Relaxed point defects in HgMg2ZnS4 (I-4)

Each is one defect in a periodic cell, named by the atoms that it adds and removes. Nearby atoms may have rearranged, and its site needn't be the most stable one. Unless it was free, the lattice is the bulk crystal's, which may come from another functional.

S in place of one Mg atom (Hg6Mg11S25Zn6, charge +4), loosely relaxed in r2SCAN:
48
Lattice="2.8213 -8.4638 -5.6764 2.8213 8.4638 -5.6764 8.4638 -2.8213 5.6764" pbc="T T T"
Zn 5.42 -2.893 -8.588
S 4.325 -4.317 -7.176
S 6.799 -1.262 -6.84
S 4.557 1.254 -6.846
Mg 5.685 -5.709 -5.695
S 5.666 -0.01 -5.684
Mg 11.29 -0.108 -5.62
Hg 8.767 -3.174 -5.38
S 4.392 -1.115 -4.547
S 6.922 1.123 -4.513
S 4.254 -7.03 -4.212
S 12.669 -4.315 -4.221
S 4.216 4.462 -4.173
S 7.014 -4.397 -4.139
S 9.974 -1.422 -4.05
Zn 3.087 -5.545 -2.982
Mg 5.722 -2.749 -2.934
Mg 5.522 2.832 -2.922
Mg 5.647 -8.385 -2.786
Zn 8.459 -5.707 -2.825
Zn 8.408 5.679 -2.842
Mg 11.35 -2.967 -2.712
Zn 8.55 -0.258 -2.685
Zn 2.662 0.257 -2.729
S 4.138 -4.08 -1.587
S 1.538 -1.401 -1.629
S 9.713 1.433 -1.615
S 7.085 4.182 -1.604
S 9.742 -9.899 -1.508
S 9.724 -4.254 -1.458
S 7.056 -1.411 -1.453
S 4.192 1.395 -1.532
S 7.196 -7.119 -1.437
Hg 5.877 -5.355 -0.329
Hg 10.978 -5.994 -0.236
Mg 8.411 2.829 -0.064
Mg 8.382 -2.841 0.009
Mg 2.811 -2.711 -0.041
Hg 5.595 0.009 0.154
Hg 10.971 0.346 0.243
S 9.814 -1.486 1.438
S 6.984 -4.138 1.525
S 7.075 1.536 1.501
S 9.856 -7.26 1.595
S 4.131 -1.487 1.571
Mg 8.457 -5.625 2.781
Mg 8.387 -0.037 2.826
Hg 8.463 -2.851 5.576

S in place of one Mg atom (Hg6Mg11S25Zn6, charge -2), relaxed in r2SCAN:
48
Lattice="2.8213 -8.4638 -5.6764 2.8213 8.4638 -5.6764 8.4638 -2.8213 5.6764" pbc="T T T"
Zn 5.764 -2.754 -8.592
S 4.532 -4.253 -7.199
S 7.019 -1.329 -7.195
S 4.324 1.46 -7.178
Hg 2.896 -2.941 -5.803
Hg 8.579 -2.897 -5.805
Hg 2.907 -8.39 -5.67
Mg 5.855 -5.661 -5.69
Mg 5.683 0.062 -5.701
Hg 8.289 2.757 -5.658
Hg 3.003 3.106 -5.641
S 4.209 -1.327 -4.298
S 12.734 -4.245 -4.168
S 9.915 -1.283 -4.222
S 6.994 1.326 -4.165
S 4.385 4.461 -4.165
S 4.266 -6.843 -4.136
S 7.088 -4.228 -4.13
S 10.134 -6.809 -3.981
Zn 2.525 -0.195 -3.159
Zn 8.412 0.012 -2.959
Mg 11.093 2.728 -2.975
Mg 5.698 -8.41 -2.882
Mg 5.593 -2.76 -2.875
Mg 11.312 -2.745 -2.857
Zn 2.799 -5.588 -2.829
Zn 8.504 -5.562 -2.828
S 9.86 -9.82 -1.559
S 1.254 -1.567 -1.626
S 7.136 -1.417 -1.567
S 7.242 4.24 -1.561
S 7.177 -6.994 -1.531
S 9.852 -4.18 -1.502
S 4.104 -4.133 -1.538
S 9.708 1.37 -1.525
S 4.949 1.932 -1.336
S 3.289 0.644 -1.213
Mg 8.476 -8.466 -0.086
Mg 8.434 -2.813 -0.094
Mg 2.817 -2.65 -0.056
Mg 8.524 2.919 -0.04
Hg 6.051 0.101 0.172
S 9.845 -1.439 1.292
S 9.851 -7.143 1.427
S 7.025 -4.113 1.383
S 4.341 -1.404 1.46
Zn 5.659 -2.808 2.823
Mg 8.654 -0.018 2.869

S in place of one Mg atom (Hg6Mg11S25Zn6, charge +3, atomic moments summing to 0.7 μB), relaxed in r2SCAN:
48
Lattice="2.8213 -8.4638 -5.6764 2.8213 8.4638 -5.6764 8.4638 -2.8213 5.6764" pbc="T T T"
Zn 5.468 -2.877 -8.562
S 4.304 -4.357 -7.232
S 6.756 -1.393 -7.05
S 4.457 1.172 -7.005
S 5.607 -0.124 -5.853
Mg 5.645 -5.7 -5.704
Mg 11.287 -0.048 -5.646
Hg 8.749 -3.073 -5.362
S 4.35 -1.218 -4.659
S 4.246 -7.017 -4.197
S 6.996 -4.374 -4.187
S 12.652 -4.352 -4.223
S 9.945 -1.323 -4.061
S 7.232 1.485 -4.056
S 4.264 4.441 -4.139
Zn 8.4 -5.714 -2.858
Zn 3.035 -5.575 -2.92
Mg 5.7 -2.755 -2.944
Mg 5.641 -8.413 -2.799
Mg 11.273 -2.961 -2.805
Zn 8.482 -0.027 -2.766
Mg 5.582 2.861 -2.817
Zn 2.604 0.261 -2.68
S 4.178 -4.125 -1.564
S 1.538 -1.409 -1.564
S 9.757 -9.877 -1.493
S 7.149 -7.093 -1.451
S 9.699 -4.278 -1.52
S 7.088 -1.389 -1.527
S 4.162 1.393 -1.521
S 9.829 1.42 -1.524
S 7.128 4.236 -1.525
Hg 11.041 -5.944 -0.245
Hg 5.72 -5.529 -0.078
Mg 8.375 -2.849 -0.071
Mg 8.431 2.788 -0.058
Mg 2.849 -2.763 -0.035
Hg 11.256 5.618 -0.043
Hg 5.598 -0.061 0.084
Hg 11.088 0.248 0.288
S 9.795 -1.528 1.426
S 7.044 -4.1 1.523
S 7.025 1.516 1.467
S 9.88 -7.22 1.575
S 4.155 -1.509 1.574
Mg 8.476 -5.609 2.802
Zn 5.631 -2.792 2.848
Mg 8.362 -0.039 2.781

S in place of one Mg atom (Hg6Mg11S25Zn6, charge +1, atomic moments summing to 0.7 μB), loosely relaxed in r2SCAN:
48
Lattice="2.8213 -8.4638 -5.6764 2.8213 8.4638 -5.6764 8.4638 -2.8213 5.6764" pbc="T T T"
Zn 5.491 -2.918 -8.578
Mg 8.386 0.046 -8.406
S 4.273 1.572 -7.314
S 4.3 -4.355 -7.211
S 6.792 -1.588 -6.981
S 5.513 -0.44 -5.762
Mg 5.634 -5.718 -5.687
Hg 2.879 2.902 -5.729
Hg 8.411 2.839 -5.625
Hg 8.668 -2.979 -5.437
S 4.358 -1.512 -4.369
S 4.222 -6.973 -4.152
S 7.042 -4.42 -4.183
S 12.665 -4.306 -4.175
S 4.238 4.394 -4.156
S 9.86 -1.24 -4.147
S 7.08 1.403 -4.084
Zn 2.846 -5.553 -2.879
Mg 11.294 -2.751 -2.852
Zn 8.449 -5.717 -2.833
Mg 5.78 -2.885 -2.8
Zn 2.75 0.128 -2.803
Zn 8.446 0.084 -2.795
Mg 5.614 2.855 -2.837
S 9.751 -4.192 -1.584
S 1.553 -1.413 -1.565
S 9.776 -9.871 -1.494
S 7.12 -7.057 -1.455
S 4.157 -4.159 -1.526
S 7.153 -1.384 -1.49
S 4.162 1.387 -1.517
S 9.787 1.49 -1.499
S 7.134 4.239 -1.498
Hg 11.101 -5.8 -0.233
Mg 8.465 -8.46 -0.002
Mg 2.836 -2.789 -0.004
Mg 8.467 -2.818 -0.03
Hg 0.021 -0.019 -0.021
Mg 8.444 2.823 0.003
Hg 5.602 -0.065 0.069
S 9.913 -1.5 1.418
S 9.843 -7.098 1.483
S 7.044 -4.062 1.488
S 7.058 1.484 1.498
S 4.127 -1.48 1.602
Mg 8.429 -5.583 2.804
Mg 8.441 -0.077 2.773
Zn 5.628 -2.794 2.851

S in place of one Mg atom (Hg6Mg11S25Zn6, charge -1, atomic moments summing to 0.7 μB), loosely relaxed in r2SCAN:
48
Lattice="2.8213 -8.4638 -5.6764 2.8213 8.4638 -5.6764 8.4638 -2.8213 5.6764" pbc="T T T"
Zn 5.645 -2.729 -8.563
S 4.34 -4.201 -7.242
S 6.972 -1.348 -7.201
S 4.352 1.419 -7.179
Mg 5.767 -5.517 -5.77
Hg 8.594 -2.809 -5.782
Hg 2.893 -8.385 -5.657
Mg 5.704 0.047 -5.665
Hg 2.943 2.934 -5.652
Mg 5.66 5.616 -5.674
Hg 8.397 2.715 -5.602
S 4.29 -6.838 -4.203
S 7.099 -4.25 -4.187
S 12.68 -4.258 -4.218
S 4.253 -1.342 -4.236
S 9.934 -1.277 -4.198
S 4.216 4.436 -4.166
S 7.037 1.306 -4.143
Zn 2.686 -0.2 -2.976
Mg 5.642 -8.402 -2.862
Zn 8.46 -5.617 -2.872
Mg 5.644 -2.82 -2.856
Mg 11.312 -2.769 -2.857
Zn 8.472 0.038 -2.93
Mg 11.214 2.789 -2.866
Zn 2.839 -5.622 -2.831
S 4.745 2.632 -1.97
S 9.818 -4.217 -1.553
S 7.2 -1.447 -1.553
S 7.22 4.27 -1.556
S 9.843 -9.819 -1.548
S 7.18 -7.035 -1.532
S 4.168 -4.21 -1.507
S 1.435 -1.507 -1.505
S 9.767 1.391 -1.505
S 3.818 0.939 -1.226
Mg 8.475 2.88 -0.074
Mg 8.493 -8.453 -0.049
Hg 11.274 -5.693 -0.042
Mg 8.505 -2.844 -0.044
Hg 5.86 -0.208 0.144
S 7.087 -4.12 1.447
S 9.902 -1.515 1.448
S 9.861 -7.145 1.495
S 4.215 -1.511 1.529
S 7.097 1.548 1.467
Zn 5.695 -2.823 2.843
Mg 8.521 0.017 2.783

S in place of one Hg atom (Hg5Mg12S25Zn6, charge +4), loosely relaxed in r2SCAN:
48
Lattice="2.8213 -8.4638 -5.6764 2.8213 8.4638 -5.6764 8.4638 -2.8213 5.6764" pbc="T T T"
Mg 8.557 -0.181 -8.42
Zn 5.943 -3.029 -8.296
Zn 5.276 3.131 -8.194
S 4.306 -4.15 -7.167
S 6.934 -1.382 -7.12
S 4.319 1.382 -7.148
Mg 5.627 -5.628 -5.79
Hg 8.439 2.682 -5.725
Hg 8.33 -2.886 -5.557
Mg 5.607 -0.007 -5.601
Mg 11.267 0.076 -5.558
Mg 5.695 5.661 -5.539
S 3.99 -7.283 -4.475
S 12.981 -4.033 -4.513
S 9.844 -1.317 -4.244
S 7.046 1.299 -4.167
S 4.246 4.283 -4.2
S 6.925 -4.441 -4.138
S 4.181 -1.308 -4.082
Zn 8.241 5.329 -3.088
Zn 8.467 -5.661 -2.876
Mg 11.247 -2.666 -2.859
Zn 8.454 -0.025 -2.874
Zn 2.973 0.26 -2.95
Mg 11.093 2.823 -2.887
Mg 5.607 -2.843 -2.818
Mg 5.659 2.789 -2.842
S 7.203 -7.125 -1.553
S 9.825 -4.212 -1.646
S 7.176 -1.462 -1.569
S 4.082 -4.19 -1.452
S 9.768 1.376 -1.515
S 7.075 4.252 -1.479
S 4.191 1.421 -1.445
S 10.114 -10.119 -1.208
S 1.221 -1.153 -1.24
Mg 8.489 -2.86 -0.105
Hg 5.873 0.02 -0.056
Mg 8.422 2.792 -0.142
Hg 11.257 -5.454 -0.012
S 0.024 0.017 -0.01
Hg 11.218 -0.034 0.005
S 7.043 -4.145 1.389
S 9.845 -7.007 1.53
S 9.829 -1.557 1.481
S 4.345 -1.457 1.491
S 7.156 1.548 1.526
Mg 8.627 0.071 2.767

S in place of one Hg atom (Hg5Mg12S25Zn6, charge +2), loosely relaxed in r2SCAN:
48
Lattice="2.8213 -8.4638 -5.6764 2.8213 8.4638 -5.6764 8.4638 -2.8213 5.6764" pbc="T T T"
S 5.618 -0.003 -11.226
Mg 8.503 -0.136 -8.515
Zn 5.868 -2.928 -8.388
Zn 5.391 2.949 -8.388
S 4.302 -4.184 -7.244
S 6.964 -1.38 -7.13
S 4.289 1.403 -7.126
Mg 5.591 -5.651 -5.802
Hg 2.832 -2.732 -5.689
Mg 11.188 0.072 -5.678
Hg 8.434 -2.89 -5.608
Mg 5.633 0.02 -5.631
Hg 8.482 2.789 -5.641
S 3.964 -7.206 -4.344
S 12.924 -4.084 -4.304
S 6.943 -4.412 -4.207
S 9.833 -1.286 -4.201
S 7.048 1.321 -4.155
S 4.276 4.307 -4.191
S 4.225 -1.308 -4.148
Zn 8.449 -5.64 -2.887
Mg 5.64 -2.829 -2.856
Mg 11.224 -2.687 -2.82
Zn 2.824 -0.007 -2.801
Zn 8.443 0.01 -2.819
Mg 5.661 2.811 -2.818
S 7.096 -7.058 -1.596
S 4.148 -4.302 -1.567
S 9.791 -4.22 -1.588
S 9.739 -9.808 -1.45
S 7.155 -1.442 -1.517
S 4.14 1.407 -1.5
S 9.81 1.413 -1.508
S 7.146 4.262 -1.503
S 1.582 -1.482 -1.429
Mg 8.486 2.844 -0.097
Mg 2.938 -2.898 0.023
Mg 8.471 -2.849 -0.033
Hg 5.727 0.037 -0.022
Hg 11.189 -0.017 0.089
S 9.841 -7.107 1.451
S 7.077 -4.135 1.505
S 9.833 -1.566 1.545
S 4.303 -1.509 1.476
S 7.126 1.584 1.48
Mg 8.47 -5.626 2.845
Zn 5.673 -2.83 2.84
Mg 8.458 0.013 2.802

S in place of one Hg atom (Hg5Mg12S25Zn6, charge +3, atomic moments summing to 0.7 μB), loosely relaxed in r2SCAN:
48
Lattice="2.8213 -8.4638 -5.6764 2.8213 8.4638 -5.6764 8.4638 -2.8213 5.6764" pbc="T T T"
Mg 8.496 -0.13 -8.512
Zn 5.417 2.939 -8.412
Zn 5.918 -2.991 -8.318
S 4.318 -4.167 -7.196
S 6.94 -1.356 -7.143
S 4.281 1.433 -7.126
Mg 5.609 -5.64 -5.77
Hg 8.474 2.721 -5.705
Hg 8.365 -2.836 -5.579
S 13.994 -2.663 -5.571
Mg 5.619 0.05 -5.642
Mg 11.195 0.091 -5.587
S 12.845 -3.905 -4.386
S 3.929 -7.088 -4.323
S 6.97 -4.429 -4.179
S 4.257 -1.316 -4.156
S 9.798 -1.265 -4.2
S 7.039 1.337 -4.163
S 4.261 4.317 -4.194
Zn 8.26 5.342 -3.028
Zn 8.477 -5.655 -2.875
Mg 5.656 -2.838 -2.851
Zn 2.881 0.022 -2.857
Mg 11.223 2.795 -2.868
Mg 11.191 -2.629 -2.802
Zn 8.418 0.028 -2.82
Mg 5.614 2.783 -2.826
S 7.159 -7.115 -1.594
S 4.146 -4.284 -1.564
S 9.795 -4.209 -1.599
S 1.673 -1.565 -1.611
S 7.157 -1.439 -1.526
S 4.131 1.39 -1.466
S 9.775 1.422 -1.494
S 7.063 4.227 -1.459
S 9.982 -9.985 -1.149
Mg 8.472 -2.838 -0.053
Mg 8.46 2.839 -0.08
Hg 11.284 -5.497 -0.021
Mg 2.946 -2.897 0.046
Hg 5.789 0.057 -0.042
Hg 11.188 -0.003 0.06
S 9.866 -7.067 1.458
S 7.067 -4.157 1.455
S 9.847 -1.574 1.524
S 4.328 -1.495 1.491
S 7.164 1.537 1.534
Mg 8.585 0.02 2.808

S in place of one Hg atom (Hg5Mg12S25Zn6, charge +1, atomic moments summing to 0.7 μB), relaxed in r2SCAN:
48
Lattice="2.8213 -8.4638 -5.6764 2.8213 8.4638 -5.6764 8.4638 -2.8213 5.6764" pbc="T T T"
S 5.618 -0.014 -10.894
Mg 8.533 -0.151 -8.479
Zn 5.794 -2.914 -8.397
Zn 5.463 2.897 -8.436
S 4.298 -4.236 -7.214
S 6.985 -1.421 -7.11
S 4.289 1.426 -7.107
Mg 5.57 -5.706 -5.76
Hg 2.822 -2.778 -5.671
Mg 5.654 0.02 -5.658
Hg 8.46 2.798 -5.677
Hg 8.458 -2.911 -5.591
S 6.944 -4.426 -4.198
S 4.251 -1.31 -4.191
S 9.859 -1.288 -4.201
S 7.042 1.328 -4.159
S 4.278 4.345 -4.183
S 4.031 -7.169 -4.111
S 12.87 -4.145 -4.072
Zn 8.457 -5.656 -2.881
Mg 5.638 -2.823 -2.862
Zn 2.817 -0.021 -2.855
Mg 11.206 -2.688 -2.763
Zn 8.458 0.024 -2.834
Mg 5.658 2.832 -2.819
S 9.733 -9.804 -1.602
S 7.117 -7.065 -1.573
S 4.135 -4.272 -1.57
S 9.773 -4.232 -1.555
S 1.551 -1.47 -1.573
S 7.156 -1.423 -1.532
S 4.127 1.41 -1.522
S 9.807 1.442 -1.515
S 7.164 4.277 -1.517
Mg 8.435 -8.474 -0.075
Mg 2.843 -2.836 -0.068
Mg 8.526 2.902 -0.084
Mg 8.457 -2.833 -0.035
Hg 5.71 0.051 -0.017
Hg 11.214 0.034 0.082
S 9.839 -7.163 1.434
S 4.252 -1.51 1.414
S 7.141 1.614 1.446
S 7.057 -4.145 1.456
S 9.85 -1.534 1.489
Mg 8.473 -5.628 2.79
Zn 5.671 -2.794 2.781
Mg 8.444 0.005 2.774

S in place of one Zn atom (Hg6Mg12S25Zn5, charge +4), loosely relaxed in r2SCAN:
48
Lattice="2.8213 -8.4638 -5.6764 2.8213 8.4638 -5.6764 8.4638 -2.8213 5.6764" pbc="T T T"
Zn 5.69 -2.826 -8.503
Mg 8.58 -0.118 -8.38
S 4.463 1.68 -7.32
S 4.333 -4.268 -7.234
S 6.934 -1.384 -7.165
Hg 3.152 -2.523 -5.98
Mg 5.674 -5.52 -5.692
Hg 8.459 -2.842 -5.664
Mg 11.303 -0.164 -5.724
Mg 5.771 0.042 -5.638
Mg 5.545 5.656 -5.63
Hg 8.75 2.472 -5.369
S 4.24 -1.202 -4.199
S 9.84 -1.249 -4.169
S 12.687 -4.37 -4.149
S 7.051 -4.341 -4.134
S 7.011 1.338 -4.071
S 4.26 4.308 -4.135
S 4.001 -6.82 -4.037
Mg 11.19 -2.845 -3.001
Mg 5.687 -2.738 -2.982
Zn 8.522 -5.64 -2.857
Zn 8.402 5.601 -2.888
S 2.839 -5.654 -2.846
Zn 8.386 -0.052 -2.765
Zn 2.819 0.092 -2.833
Mg 11.286 2.852 -2.764
Mg 5.602 2.824 -2.719
S 9.782 -9.908 -1.586
S 4.006 -4.478 -1.649
S 7.246 -7.082 -1.478
S 9.785 -4.184 -1.522
S 7.066 -1.453 -1.477
S 1.564 -1.423 -1.532
S 9.748 1.435 -1.545
S 7.138 4.252 -1.483
S 4.065 1.423 -1.423
Hg 10.987 5.329 -0.269
Mg 8.435 -2.819 -0.03
Hg 5.64 0.04 0.026
Mg 8.405 2.815 -0.011
Hg 10.977 0.309 0.267
S 7.093 -4.154 1.507
S 4.204 -1.535 1.453
S 9.856 -1.535 1.469
S 7.061 1.502 1.504
S 10.159 -7.302 1.593
Mg 8.449 -0.019 2.791

S in place of one Zn atom (Hg6Mg12S25Zn5, charge +2), loosely relaxed in r2SCAN:
48
Lattice="2.8213 -8.4638 -5.6764 2.8213 8.4638 -5.6764 8.4638 -2.8213 5.6764" pbc="T T T"
Zn 5.666 -2.841 -8.451
Mg 8.526 -0.12 -8.456
S 4.3 -4.236 -7.178
S 4.555 1.551 -7.202
S 6.977 -1.428 -7.148
Mg 5.625 -5.571 -5.674
Mg 5.583 5.586 -5.685
Hg 8.506 -2.838 -5.618
Mg 5.766 -0.047 -5.604
Hg 8.724 2.565 -5.46
S 7.035 -4.329 -4.165
S 4.229 -1.294 -4.208
S 9.896 -1.25 -4.185
S 12.714 -4.358 -4.143
S 7.045 1.317 -4.093
S 4.264 4.313 -4.122
S 4.179 -6.984 -4.03
Zn 8.52 -5.589 -2.86
Mg 5.641 -2.799 -2.91
Mg 11.329 -2.75 -2.947
Zn 8.394 5.646 -2.862
S 2.977 -5.739 -2.781
Zn 2.859 0.022 -2.85
Zn 8.444 -0.043 -2.794
Mg 5.629 2.805 -2.747
S 7.158 -7.049 -1.6
S 9.824 -4.107 -1.598
S 9.755 -9.865 -1.549
S 4.187 -4.458 -1.474
S 1.548 -1.439 -1.53
S 7.093 -1.438 -1.501
S 9.762 1.448 -1.525
S 7.15 4.233 -1.481
S 4.075 1.423 -1.446
Hg 11.05 5.395 -0.243
Mg 8.437 -8.442 -0.076
Hg 11.232 -5.586 -0.072
Mg 8.457 -2.827 -0.056
Hg 5.651 0.032 0.019
Mg 8.433 2.823 0.013
Hg 11.039 0.248 0.222
S 9.674 -6.956 1.311
S 4.192 -1.548 1.429
S 7.031 -4.068 1.488
S 9.864 -1.547 1.485
S 7.069 1.503 1.513
Mg 8.427 -5.579 2.803
Mg 8.471 -0.01 2.826

S in place of one Zn atom (Hg6Mg12S25Zn5, charge +3, atomic moments summing to 0.7 μB), loosely relaxed in r2SCAN:
48
Lattice="2.8213 -8.4638 -5.6764 2.8213 8.4638 -5.6764 8.4638 -2.8213 5.6764" pbc="T T T"
Zn 5.691 -2.825 -8.463
Mg 8.545 -0.111 -8.437
S 5.768 2.737 -8.437
S 4.318 -4.237 -7.203
S 4.566 1.585 -7.221
S 6.988 -1.417 -7.148
Mg 11.245 -0.072 -5.763
Mg 5.65 -5.544 -5.691
Mg 5.557 5.613 -5.663
Hg 8.515 -2.854 -5.636
Mg 5.788 -0.048 -5.599
Hg 8.709 2.525 -5.437
S 7.041 -4.331 -4.158
S 4.223 -1.268 -4.208
S 9.895 -1.272 -4.158
S 12.717 -4.364 -4.143
S 7.04 1.307 -4.073
S 4.271 4.308 -4.116
S 4.12 -6.899 -3.995
Zn 8.522 -5.597 -2.868
Mg 5.662 -2.772 -2.944
Mg 11.312 -2.794 -2.94
Zn 8.388 5.633 -2.886
Zn 8.44 -0.057 -2.776
Zn 2.852 0.05 -2.841
Mg 5.626 2.801 -2.732
S 9.761 -9.884 -1.575
S 7.19 -7.048 -1.563
S 9.814 -4.142 -1.558
S 4.123 -4.493 -1.543
S 1.553 -1.431 -1.534
S 7.08 -1.444 -1.496
S 9.762 1.438 -1.527
S 7.161 4.231 -1.489
S 4.075 1.419 -1.432
Hg 11.015 5.371 -0.26
Hg 11.334 -5.549 -0.12
Mg 8.447 -2.813 -0.047
Hg 5.658 0.039 0.021
Mg 8.43 2.819 0.009
Hg 11.006 0.28 0.261
S 9.71 -6.939 1.268
S 4.191 -1.536 1.425
S 7.037 -4.096 1.469
S 9.859 -1.546 1.484
S 7.069 1.505 1.513
Mg 8.412 -5.564 2.849
Mg 8.469 -0.011 2.815

S in place of one Zn atom (Hg6Mg12S25Zn5, charge +1, atomic moments summing to 0.6 μB), loosely relaxed in r2SCAN:
48
Lattice="2.8213 -8.4638 -5.6764 2.8213 8.4638 -5.6764 8.4638 -2.8213 5.6764" pbc="T T T"
Zn 5.652 -2.846 -8.454
S 5.827 2.42 -8.461
Mg 8.518 -0.107 -8.416
S 4.482 1.341 -7.288
S 4.301 -4.242 -7.168
S 6.969 -1.456 -7.141
Mg 5.583 -5.624 -5.649
Hg 8.47 -2.909 -5.628
Mg 5.742 -0.049 -5.619
S 12.681 -4.41 -4.181
S 6.99 -4.347 -4.154
S 4.243 -1.288 -4.192
S 9.885 -1.29 -4.223
S 7.067 1.337 -4.151
S 4.15 -7.199 -4.144
S 4.285 4.345 -4.138
Mg 11.267 -2.834 -2.979
Zn 8.47 -0.022 -2.862
Zn 8.461 -5.62 -2.837
Mg 5.646 -2.776 -2.834
Zn 2.867 0.012 -2.834
Mg 5.638 2.796 -2.797
S 9.795 -4.152 -1.582
S 9.776 1.454 -1.558
S 9.738 -9.812 -1.525
S 7.105 -7.017 -1.548
S 1.554 -1.41 -1.504
S 7.165 -1.385 -1.514
S 4.094 1.441 -1.453
S 7.156 4.231 -1.52
S 4.297 -4.134 -1.349
Hg 11.022 5.414 -0.255
Mg 8.476 -2.811 -0.052
Mg 8.414 -8.388 -0.044
Hg 11.224 -5.615 -0.004
Mg 2.842 -2.806 0.018
Hg 5.674 0.021 -0.007
Mg 8.413 2.799 -0.03
Hg 5.775 -5.628 0.131
Hg 11.048 0.284 0.215
S 9.706 -6.995 1.364
S 4.226 -1.476 1.494
S 9.882 -1.525 1.488
S 7.062 1.517 1.515
S 7.111 -4.028 1.554
Mg 8.49 -5.584 2.815
Zn 5.613 -2.784 2.813
Mg 8.467 0.002 2.826

Mg in place of one S atom (Hg6Mg13S23Zn6, charge +2), loosely relaxed in r2SCAN:
48
Lattice="2.8213 -8.4638 -5.6764 2.8213 8.4638 -5.6764 8.4638 -2.8213 5.6764" pbc="T T T"
Zn 5.663 -2.778 -8.59
Mg 8.522 -0.136 -8.571
Zn 5.332 3.23 -8.082
S 4.331 1.334 -7.351
S 4.378 -4.258 -7.254
S 7.001 -1.425 -7.228
Mg 5.858 -5.541 -5.877
Mg 5.705 0.007 -5.766
Hg 2.97 -2.879 -5.678
Hg 8.538 -2.831 -5.708
Hg 8.484 2.874 -5.525
Hg 4.198 -7.993 -5.347
Mg 12.858 -1.71 -4.478
S 4.303 -1.305 -4.259
S 7.072 -4.328 -4.213
S 12.7 -4.175 -4.153
S 10.046 -1.362 -4.195
S 7.098 1.252 -4.203
S 4.297 4.336 -4.209
Zn 8.457 -5.694 -2.908
Mg 5.7 -2.778 -2.903
Zn 2.876 -0.065 -2.885
Zn 8.56 -0.016 -2.851
Mg 5.707 2.796 -2.886
Mg 11.067 -3.079 -2.672
Zn 8.535 5.651 -2.695
S 6.945 -6.971 -1.65
S 7.239 -1.442 -1.558
S 4.225 1.35 -1.556
S 4.227 -4.184 -1.492
S 1.598 -1.443 -1.517
S 9.829 1.436 -1.53
S 7.178 4.186 -1.503
S 9.831 -9.856 -1.295
S 9.648 -4.417 -1.346
Mg 8.262 -8.322 -0.218
Mg 2.916 -2.78 0.018
Mg 8.444 -2.822 0.031
Hg 5.797 0.005 -0.023
Mg 8.548 2.87 0.016
Hg 11.178 0.077 0.103
S 9.882 -7.28 1.427
S 4.374 -1.518 1.504
S 9.889 -1.544 1.516
S 7.141 1.513 1.516
S 7.089 -4.101 1.574
Mg 8.516 -5.613 2.843
Mg 8.456 -0.056 2.882

Mg in place of one S atom (Hg6Mg13S23Zn6, charge +4), loosely relaxed in r2SCAN:
48
Lattice="2.8213 -8.4638 -5.6764 2.8213 8.4638 -5.6764 8.4638 -2.8213 5.6764" pbc="T T T"
Zn 5.692 -2.736 -8.625
Mg 8.782 -0.381 -8.302
Zn 5.366 3.195 -7.909
S 4.367 -4.17 -7.299
S 4.308 1.308 -7.272
S 6.994 -1.445 -7.189
Mg 6.08 -5.255 -6.073
Hg 3.054 -2.78 -5.684
Hg 8.553 -2.846 -5.655
Mg 5.744 0.007 -5.715
Hg 8.468 2.886 -5.49
Mg 5.77 5.656 -5.526
Mg 12.635 -1.51 -4.259
S 7.085 -4.296 -4.158
S 12.783 -4.052 -4.226
S 4.341 -1.288 -4.202
S 7.149 1.236 -4.167
S 4.298 4.317 -4.166
S 10.057 -1.343 -4.144
Zn 8.466 -5.69 -2.898
Zn 2.96 0.036 -2.911
Mg 5.745 2.765 -2.878
Mg 5.717 -2.762 -2.844
Zn 8.561 -0.009 -2.766
Zn 8.47 5.597 -2.831
Mg 11.042 -3.12 -2.631
S 6.96 -6.949 -1.63
S 1.743 -1.592 -1.619
S 7.272 -1.455 -1.509
S 4.236 1.375 -1.518
S 9.876 1.445 -1.501
S 7.189 4.217 -1.503
S 4.247 -4.153 -1.411
S 9.733 -9.739 -1.337
S 9.65 -4.455 -1.298
Hg 5.911 0.098 -0.079
Mg 8.191 -8.137 -0.029
Mg 8.565 2.894 0
Mg 8.469 -2.835 0.07
Hg 11.181 0.059 0.136
S 4.459 -1.474 1.443
S 10.042 -7.381 1.456
S 7.164 1.588 1.51
S 7.162 -4.155 1.629
S 9.88 -1.54 1.57
Mg 8.587 -5.777 2.762
Mg 8.483 0.038 2.828
Hg 8.448 -3.065 4.78

Mg in place of one S atom (Hg6Mg13S23Zn6, charge -2), relaxed in r2SCAN:
48
Lattice="2.8213 -8.4638 -5.6764 2.8213 8.4638 -5.6764 8.4638 -2.8213 5.6764" pbc="T T T"
Mg 5.442 0.454 -8.877
Zn 5.577 -2.708 -8.717
S 6.904 -1.081 -7.653
S 4.338 -4.119 -7.312
S 3.946 1.02 -6.983
Mg 6.05 -5.3 -6.067
Hg 3.978 -7.379 -5.742
Mg 5.673 -0.159 -5.719
Hg 2.787 -2.914 -5.585
Mg 11.425 -0.213 -5.464
Hg 7.756 -2.983 -5.42
S 12.578 -4.141 -4.264
S 7.064 1.25 -4.278
S 4.224 4.371 -4.275
S 4.342 -1.471 -4.158
S 9.821 -1.423 -4.137
S 6.346 -5.438 -3.721
Mg 5.639 -7.805 -2.999
Mg 5.845 -3.057 -2.974
Mg 5.765 2.879 -3.023
Zn 2.889 -0.095 -2.872
Zn 8.493 -0.025 -2.891
Zn 3.465 -5.64 -2.808
Mg 10.926 -3.046 -2.775
Zn 8.404 -6.004 -2.716
Zn 8.391 5.804 -2.743
S 4.304 1.431 -1.705
S 7.203 -1.498 -1.558
S 1.543 -1.422 -1.551
S 7.021 4.335 -1.563
S 9.849 -9.862 -1.467
S 9.717 1.488 -1.544
S 9.551 -4.447 -1.404
S 4.303 -4.032 -1.297
S 7.219 -7.299 -1.177
Hg 5.665 -0.077 -0.08
Hg 11.191 0.065 -0.052
Mg 8.379 2.984 -0.109
Hg 5.788 -5.619 0.033
Mg 2.838 -2.643 0.028
Mg 8.431 -2.841 0.069
S 7.096 1.515 1.435
S 9.896 -1.528 1.518
S 7.044 -4.068 1.621
S 4.158 -1.249 1.556
S 9.991 -7.26 1.665
Mg 8.532 -5.631 2.841
Mg 8.454 -0.022 2.838
